Relaxed surfaces of Bi14S5O34 (C2)

Miller indices refer to the conventional cell with roughly a = 21.8 Å, b = 5.6 Å, c = 14.8 Å, beta = 119.7°. A slab's termination, or an adsorbate's site, needn't be the most stable one. Unless it was free, the lattice is the bulk crystal's, which may come from another functional.

A (100) slab (28 Bi, 68 O and 10 S atoms), relaxed in r2SCAN+rVV10 with the first 65 atoms held:
106
Lattice="5.5951 0 0 0 14.8628 0 0 0 34.525" pbc="T T F"
O 4.074 1.504 11.609
O 1.68 1.641 11.674
O 0.104 12.313 11.812
Bi 5.139 8.984 11.92
O 2.744 14.353 11.873
O 4.287 4.424 12.24
O 1.516 4.454 12.335
Bi 2.718 11.454 12.617
O 1.343 7.267 12.766
O 4.149 7.3 12.785
Bi 0.159 14.244 13.132
Bi 2.957 3.2 13.316
O 1.352 10.144 13.664
O 4.141 10.177 13.682
Bi 5.515 5.99 13.831
O 4.313 12.99 14.114
O 1.489 13.019 14.208
Bi 2.341 8.46 14.529
O 5.541 3.091 14.576
O 2.902 5.131 14.637
O 4.477 0.94 14.775
O 1.277 1.077 14.84
O 0.245 7.795 15.098
S 0.029 1.79 15.264
Bi 5.319 11.123 15.267
Bi 2.966 13.72 15.601
O 3.149 11.695 16.142
S 2.998 5.225 16.16
O 4.387 5.633 16.462
O 2.051 6.265 16.559
O 1.48 9.458 16.625
O 5.574 1.931 16.726
O 2.676 3.914 16.737
O 4.246 9.404 16.658
O 5.42 13.337 16.681
Bi 0.076 7.949 17.218
Bi 2.833 10.45 17.844
S 0.746 13.439 17.95
Bi 2.833 1.565 18.056
Bi 0.076 4.066 18.682
O 4.246 2.611 19.242
O 2.676 8.101 19.163
O 5.574 10.084 19.173
O 5.42 13.54 19.219
O 1.48 2.557 19.275
O 2.051 5.75 19.34
O 4.387 6.382 19.438
S 2.998 6.79 19.739
O 3.149 0.32 19.758
Bi 2.966 13.158 20.298
Bi 5.319 0.892 20.632
S 0.029 10.225 20.635
O 0.245 4.22 20.802
O 1.277 10.938 21.06
O 4.477 11.075 21.125
O 2.902 6.884 21.263
O 5.541 8.924 21.324
Bi 2.341 3.555 21.371
O 1.489 13.858 21.691
O 4.313 13.888 21.786
Bi 5.515 6.025 22.068
O 4.141 1.838 22.217
O 1.352 1.871 22.236
Bi 2.957 8.815 22.583
Bi 0.159 12.634 22.768
O 3.717 5.428 8.217
S 3.529 3.96 8.632
Bi 0.063 6.893 8.657
Bi 2.865 9.598 9.34
O 0.008 13.381 9.614
O 2.777 0.672 9.708
O 2.476 3.911 9.727
O 1.551 7.994 9.731
O 4.36 8.07 9.755
O 4.953 11.028 9.914
O 1.667 11.64 10.121
O 0.364 5.685 10.304
S 0.265 12.148 10.282
Bi 0.135 3.554 10.845
S 2.825 0.779 11.131
Bi 2.509 6.262 11.226
O 3.043 9.594 11.402
O 4.172 4.707 23.125
Bi 2.703 0.483 23.243
O 1.329 4.754 23.183
O 1.537 7.573 23.658
O 4.289 7.603 23.768
Bi 5.18 2.962 23.895
O 1.592 10.298 24.014
O 3.974 10.468 24.132
O 2.608 12.477 24.093
O 0.077 14.694 24.085
O 3.041 2.365 24.487
Bi 2.562 5.618 24.747
S 2.715 11.124 24.675
Bi 0.163 8.435 25.03
S 0.253 14.746 25.62
O 1.679 0.3 25.819
O 0.686 6.508 25.915
O 5.002 1.013 26.09
O 4.313 3.967 26.099
O 2.634 11.029 26.101
O 1.533 4.041 26.156
O 5.529 13.474 26.189
Bi 2.861 2.374 26.53
Bi 0.006 5.051 27.301

A (100) slab (28 Bi, 68 O and 10 S atoms), relaxed in r2SCAN+rVV10 with the first 65 atoms held:
106
Lattice="5.5951 0 0 0 14.8628 0 0 0 34.525" pbc="T T F"
O 4.074 1.504 11.609
O 1.68 1.641 11.674
O 0.104 12.313 11.812
Bi 5.139 8.984 11.92
O 2.744 14.353 11.873
O 4.287 4.424 12.24
O 1.516 4.454 12.335
Bi 2.718 11.454 12.617
O 1.343 7.267 12.766
O 4.149 7.3 12.785
Bi 0.159 14.244 13.132
Bi 2.957 3.2 13.316
O 1.352 10.144 13.664
O 4.141 10.177 13.682
Bi 5.515 5.99 13.831
O 4.313 12.99 14.114
O 1.489 13.019 14.208
Bi 2.341 8.46 14.529
O 5.541 3.091 14.576
O 2.902 5.131 14.637
O 4.477 0.94 14.775
O 1.277 1.077 14.84
O 0.245 7.795 15.098
S 0.029 1.79 15.264
Bi 5.319 11.123 15.267
Bi 2.966 13.72 15.601
O 3.149 11.695 16.142
S 2.998 5.225 16.16
O 4.387 5.633 16.462
O 2.051 6.265 16.559
O 1.48 9.458 16.625
O 5.574 1.931 16.726
O 2.676 3.914 16.737
O 4.246 9.404 16.658
O 5.42 13.337 16.681
Bi 0.076 7.949 17.218
Bi 2.833 10.45 17.844
S 0.746 13.439 17.95
Bi 2.833 1.565 18.056
Bi 0.076 4.066 18.682
O 4.246 2.611 19.242
O 2.676 8.101 19.163
O 5.574 10.084 19.173
O 5.42 13.54 19.219
O 1.48 2.557 19.275
O 2.051 5.75 19.34
O 4.387 6.382 19.438
S 2.998 6.79 19.739
O 3.149 0.32 19.758
Bi 2.966 13.158 20.298
Bi 5.319 0.892 20.632
S 0.029 10.225 20.635
O 0.245 4.22 20.802
O 1.277 10.938 21.06
O 4.477 11.075 21.125
O 2.902 6.884 21.263
O 5.541 8.924 21.324
Bi 2.341 3.555 21.371
O 1.489 13.858 21.691
O 4.313 13.888 21.786
Bi 5.515 6.025 22.068
O 4.141 1.838 22.217
O 1.352 1.871 22.236
Bi 2.957 8.815 22.583
Bi 0.159 12.634 22.768
O 3.656 5.456 8.276
S 3.497 3.97 8.647
Bi 0.05 6.896 8.655
Bi 2.859 9.598 9.342
O 0.003 13.378 9.613
O 2.777 0.672 9.708
O 1.538 7.998 9.726
O 2.528 3.877 9.818
O 4.351 8.065 9.764
O 4.949 11.026 9.918
O 1.664 11.637 10.118
O 0.377 5.673 10.282
S 0.261 12.147 10.283
Bi 0.142 3.555 10.844
S 2.826 0.779 11.131
Bi 2.516 6.263 11.226
O 3.039 9.591 11.403
O 4.175 4.71 23.132
Bi 2.704 0.485 23.243
O 1.339 4.757 23.172
O 1.533 7.577 23.653
O 4.286 7.61 23.775
Bi 5.175 2.96 23.914
O 1.594 10.297 24.012
O 3.975 10.473 24.131
O 2.604 12.478 24.098
O 0.07 14.687 24.078
O 3.044 2.367 24.484
Bi 2.552 5.611 24.739
S 2.715 11.124 24.676
Bi 0.165 8.44 25.029
S 0.249 14.745 25.614
O 1.675 0.302 25.808
O 0.677 6.504 25.898
O 4.995 1.012 26.08
O 1.508 4.027 26.109
O 4.314 3.959 26.103
O 2.633 11.023 26.101
O 5.529 13.474 26.188
Bi 2.844 2.387 26.528
Bi 0.002 5.069 27.307

A (20-1) slab (28 Bi, 68 O and 10 S atoms), relaxed in r2SCAN+rVV10 with the first 66 atoms held:
106
Lattice="5.5951 0 0 2.7975 13.3537 0 0 0 36.7475" pbc="T T F"
Bi 5.139 5.939 12.007
O 5.42 12.384 12.29
O 4.141 8.029 12.408
O 6.947 7.993 12.418
Bi 5.319 9.819 12.859
S 3.543 0 13.114
O 3.149 10.842 13.072
O 5.947 2.512 13.157
Bi 2.522 3.535 13.37
O 1.343 5.325 13.82
O 4.149 5.361 13.81
O 2.623 0.97 13.939
Bi 2.341 7.415 14.221
Bi 5.764 1.464 14.972
O 7.075 9.603 14.996
O 5.84 7.348 15.094
O 4.246 9.589 15.057
Bi 2.833 11.167 15.155
O 4.287 2.944 15.461
O 1.516 3.032 15.506
Bi 5.515 5.176 15.477
O 5.574 11.85 16.353
Bi 5.671 8.957 16.483
O 2.902 5.139 16.654
O 1.68 0.577 17.03
O 4.074 0.434 17.081
Bi 2.957 2.841 17.087
O 2.051 7.301 17.209
S 5.624 12.984 17.286
O 4.387 6.786 17.588
S 2.998 6.284 17.664
O 2.676 10.441 17.749
O 5.541 3.655 18.054
O 5.541 12.552 18.693
O 2.676 5.766 18.998
S 2.998 9.923 19.084
O 4.387 9.422 19.16
S 5.624 3.223 19.462
O 2.051 8.906 19.538
Bi 0.159 0.012 19.66
O 4.477 2.276 19.717
O 1.277 2.419 19.666
O 2.902 11.068 20.093
Bi 5.671 7.25 20.265
O 5.574 4.358 20.395
O 7.111 13.175 21.242
Bi 5.515 11.031 21.271
O 4.287 13.263 21.287
Bi 2.833 5.04 21.593
O 4.246 6.618 21.691
O 5.84 8.86 21.654
Bi 2.966 1.39 21.775
O 1.48 6.604 21.752
Bi 2.341 8.793 22.526
O 5.42 1.884 22.809
O 4.149 10.846 22.938
O 6.938 10.882 22.927
Bi 8.117 12.672 23.378
O 3.149 0.342 23.591
S 0.746 2.854 23.633
O 3.149 5.365 23.676
Bi 5.319 6.388 23.889
O 4.141 8.179 24.339
O 6.947 8.215 24.329
O 5.42 3.823 24.458
Bi 5.139 10.268 24.74
O 5.486 7.572 7.382
O 2.798 1.155 7.989
S 5.843 7.06 8.672
O 1.665 6.58 8.762
O 4.291 12.763 9.131
S 2.642 0.403 9.202
O 4.968 5.971 9.175
Bi 5.774 10.647 9.183
O 6.636 12.837 9.451
Bi 2.781 4.517 9.749
O 5.759 8.198 9.713
O 2.464 1.287 10.379
Bi 2.699 8.169 10.749
O 4.375 10.401 10.719
O 7.224 10.434 10.662
Bi 5.566 2.211 11.105
O 1.345 3.839 11.154
O 4.195 3.782 11.224
O 3 6.028 11.183
Bi 3.011 11.976 11.267
Bi 3.011 4.231 25.48
O 4.195 12.425 25.523
Bi 2.768 0.643 25.642
O 3 10.179 25.565
O 6.94 12.368 25.594
O 4.375 5.807 26.028
Bi 2.699 8.039 25.999
O 1.629 5.774 26.085
O 5.261 1.567 26.368
O 5.759 8.01 27.034
Bi 2.781 11.69 26.999
O 1.041 3.37 27.297
S 5.439 2.451 27.546
O 4.291 3.444 27.617
Bi 5.774 5.561 27.564
O 4.968 10.236 27.572
O 7.26 9.627 27.985
S 5.843 9.147 28.075
O 5.596 1.699 28.758
O 5.486 8.636 29.366

A (001) slab (14 Bi, 34 O and 5 S atoms), relaxed in r2SCAN+rVV10 with the first 36 atoms held:
53
Lattice="5.5951 0 0 -2.7975 10.8993 0 0 0 31.9469" pbc="T T F"
O -1.282 7.797 11.83
O 1.489 7.864 11.757
O -2.446 10.201 11.942
Bi 0.035 1.397 12.174
Bi -0.276 9.727 12.874
O 4.278 0.834 13.642
O -0.121 3.711 13.554
O 0.104 6.137 13.563
O 1.448 0.889 13.671
Bi 2.718 7.264 13.907
S 0.2 4.863 14.403
O -1.454 8.824 14.484
O 1.352 8.824 14.521
Bi 2.874 2.1 14.654
O 1.589 4.805 14.907
O -0.746 5.035 15.504
Bi 2.341 10.413 15.551
O 3.042 0.338 15.844
O 3.042 7.065 16.103
O 4.849 2.368 16.443
Bi -0.457 7.89 16.396
O 1.589 2.598 17.04
Bi 2.874 5.303 17.292
O -1.446 9.478 17.426
S 0.2 2.54 17.544
O 1.343 9.479 17.463
Bi 2.718 0.139 18.04
O 1.448 6.514 18.275
O -1.318 6.569 18.305
O 0.104 1.266 18.384
O -0.121 3.692 18.393
Bi 2.522 8.575 19.073
Bi 0.035 6.006 19.773
O 0.352 8.102 20.005
O 1.516 10.505 20.117
O -1.308 10.439 20.19
O -0.131 8.038 7.216
S -0.092 7.915 8.63
O 1.139 7.165 9.136
O -1.222 7.032 9.198
O -0.171 9.195 9.39
Bi 2.906 8.712 10.371
Bi 0.126 6.364 11.167
O 2.992 4.475 19.861
Bi 0.111 1.029 20.825
O 3.434 6.699 20.948
S 2.689 5.35 21.097
Bi 0.094 9.545 21.579
O 4.283 0.468 22.716
O 2.432 9.156 22.695
O 1.043 0.228 22.815
S 2.568 10.475 23.367
O 2.519 10.465 24.784

A (40-1) slab (28 Bi, 68 O and 10 S atoms), relaxed in r2SCAN+rVV10 with the first 65 atoms held:
106
Lattice="5.5951 0 0 2.7975 26.0701 0 0 0 29.8811" pbc="T T F"
O 4.313 10.409 11.529
O 1.489 10.471 11.606
Bi 0.169 0.59 11.843
O 5.574 23.387 11.909
O 1.352 7.594 12.141
O 4.141 7.631 12.146
O 1.343 4.587 12.347
O 4.149 4.624 12.352
Bi 2.966 11.629 12.65
O 5.574 14.901 12.584
O 2.676 21.535 12.618
O 4.287 1.747 12.887
O 1.516 1.809 12.964
S 5.624 24.049 13.22
Bi 5.319 9.087 13.28
O 6.872 24.867 13.357
O 4.477 25.018 13.369
O 4.387 20.033 13.497
Bi 2.341 6.337 13.557
Bi 5.671 17.6 13.632
O 7.646 19.409 13.636
S 2.998 20.523 13.63
Bi 5.515 3.783 13.803
O 5.42 11.664 13.795
O 3.149 9.938 13.888
Bi 2.833 15.042 13.956
Bi 2.957 0.997 14.334
O 5.84 5.924 14.328
O 5.541 23.086 14.334
O 4.246 16.447 14.682
O 7.075 16.409 14.732
O 2.902 3.274 14.865
S 6.341 12.218 14.941
O 2.902 21.163 15.016
O 1.48 8.028 15.149
O 4.246 7.99 15.199
O 5.541 1.351 15.547
Bi 2.957 23.44 15.547
O 5.84 18.512 15.553
Bi 2.833 9.395 15.925
O 3.149 14.499 15.993
O 5.42 12.773 16.086
Bi 5.515 20.654 16.079
O 2.051 5.028 16.245
Bi 5.671 6.837 16.249
S 2.998 3.914 16.251
Bi 2.341 18.099 16.324
O 4.387 4.404 16.384
O 7.275 25.489 16.512
O 4.074 25.64 16.524
Bi 5.319 15.35 16.601
S 5.624 0.388 16.661
O 7.111 22.627 16.917
O 4.287 22.689 16.994
Bi 2.966 12.808 17.231
O 2.676 2.902 17.263
O 5.574 9.535 17.297
O 4.149 19.812 17.529
O 6.938 19.849 17.534
O 4.141 16.806 17.735
O 6.947 16.843 17.74
O 5.574 1.05 17.972
Bi 5.764 23.847 18.038
O 7.084 13.966 18.276
O 4.313 14.028 18.352
O 6.396 9.371 7.578
O 4.613 7.667 7.717
Bi 2.993 5.508 8.237
S 5.752 8.332 8.344
O 3.959 1.268 8.594
Bi 5.847 2.752 8.631
O 1.146 7.288 8.81
O 4.7 4.47 8.982
O 1.865 4.073 9.244
S 3.559 0.153 9.585
O 5.263 8.961 9.665
O 3.242 6.331 10.123
Bi 5.733 11.258 10.22
O 5.651 15.106 10.163
O 2.323 0.674 10.344
O 0.286 2.447 10.676
Bi 2.755 8.378 10.652
Bi 5.284 5.844 10.97
O 4.579 13.151 11.172
Bi 2.597 3.083 11.336
O 6.942 13.347 11.272
S 5.7 14.202 11.271
S 5.64 10.214 18.611
O 1.235 11.18 18.642
Bi 2.587 21.249 18.598
O 4.48 11.223 18.744
Bi 5.192 18.494 18.886
Bi 2.693 15.985 19.185
O 6.187 22.279 19.449
Bi 5.732 13.087 19.604
O 5.664 9.313 19.72
O 3.075 18.094 19.691
O 5.695 15.679 20.188
O 4.32 20.19 20.609
O 7.176 20.191 20.613
Bi 5.71 21.509 21.364
S 5.884 16.253 21.596
O 5.139 17.544 21.639
Bi 2.915 18.852 21.608
O 7.345 16.599 21.681
O 5.469 15.296 22.58

A (40-1) slab (28 Bi, 68 O and 10 S atoms), relaxed in r2SCAN+rVV10 with the first 65 atoms held:
106
Lattice="5.5951 0 0 2.7975 26.0701 0 0 0 29.8811" pbc="T T F"
O 4.313 10.409 11.529
O 1.489 10.471 11.606
Bi 0.169 0.59 11.843
O 5.574 23.387 11.909
O 1.352 7.594 12.141
O 4.141 7.631 12.146
O 1.343 4.587 12.347
O 4.149 4.624 12.352
Bi 2.966 11.629 12.65
O 5.574 14.901 12.584
O 2.676 21.535 12.618
O 4.287 1.747 12.887
O 1.516 1.809 12.964
S 5.624 24.049 13.22
Bi 5.319 9.087 13.28
O 6.872 24.867 13.357
O 4.477 25.018 13.369
O 4.387 20.033 13.497
Bi 2.341 6.337 13.557
Bi 5.671 17.6 13.632
O 7.646 19.409 13.636
S 2.998 20.523 13.63
Bi 5.515 3.783 13.803
O 5.42 11.664 13.795
O 3.149 9.938 13.888
Bi 2.833 15.042 13.956
Bi 2.957 0.997 14.334
O 5.84 5.924 14.328
O 5.541 23.086 14.334
O 4.246 16.447 14.682
O 7.075 16.409 14.732
O 2.902 3.274 14.865
S 6.341 12.218 14.941
O 2.902 21.163 15.016
O 1.48 8.028 15.149
O 4.246 7.99 15.199
O 5.541 1.351 15.547
Bi 2.957 23.44 15.547
O 5.84 18.512 15.553
Bi 2.833 9.395 15.925
O 3.149 14.499 15.993
O 5.42 12.773 16.086
Bi 5.515 20.654 16.079
O 2.051 5.028 16.245
Bi 5.671 6.837 16.249
S 2.998 3.914 16.251
Bi 2.341 18.099 16.324
O 4.387 4.404 16.384
O 7.275 25.489 16.512
O 4.074 25.64 16.524
Bi 5.319 15.35 16.601
S 5.624 0.388 16.661
O 7.111 22.627 16.917
O 4.287 22.689 16.994
Bi 2.966 12.808 17.231
O 2.676 2.902 17.263
O 5.574 9.535 17.297
O 4.149 19.812 17.529
O 6.938 19.849 17.534
O 4.141 16.806 17.735
O 6.947 16.843 17.74
O 5.574 1.05 17.972
Bi 5.764 23.847 18.038
O 7.084 13.966 18.276
O 4.313 14.028 18.352
O 6.396 9.363 7.573
O 4.612 7.661 7.718
Bi 2.993 5.511 8.236
S 5.751 8.329 8.344
O 3.954 1.264 8.595
Bi 5.848 2.756 8.63
O 1.144 7.285 8.814
O 4.698 4.469 8.984
O 1.864 4.073 9.242
S 3.56 0.15 9.588
O 5.262 8.962 9.662
O 3.242 6.332 10.123
Bi 5.733 11.262 10.223
O 5.648 15.108 10.163
O 2.333 0.667 10.359
O 0.288 2.443 10.673
Bi 2.755 8.379 10.652
Bi 5.284 5.847 10.971
O 4.573 13.154 11.171
Bi 2.598 3.086 11.338
O 6.936 13.344 11.269
S 5.696 14.203 11.27
S 5.641 10.216 18.611
O 1.238 11.177 18.642
Bi 2.585 21.228 18.596
O 4.482 11.226 18.741
Bi 5.192 18.501 18.913
Bi 2.699 15.983 19.181
O 6.207 22.295 19.453
Bi 5.732 13.092 19.607
O 5.66 9.314 19.72
O 3.077 18.092 19.684
O 5.677 15.667 20.187
O 7.124 20.143 20.556
O 4.32 20.175 20.61
Bi 5.698 21.536 21.353
S 5.873 16.247 21.591
O 5.119 17.532 21.634
Bi 2.878 18.862 21.592
O 7.333 16.605 21.662
O 5.477 15.291 22.583
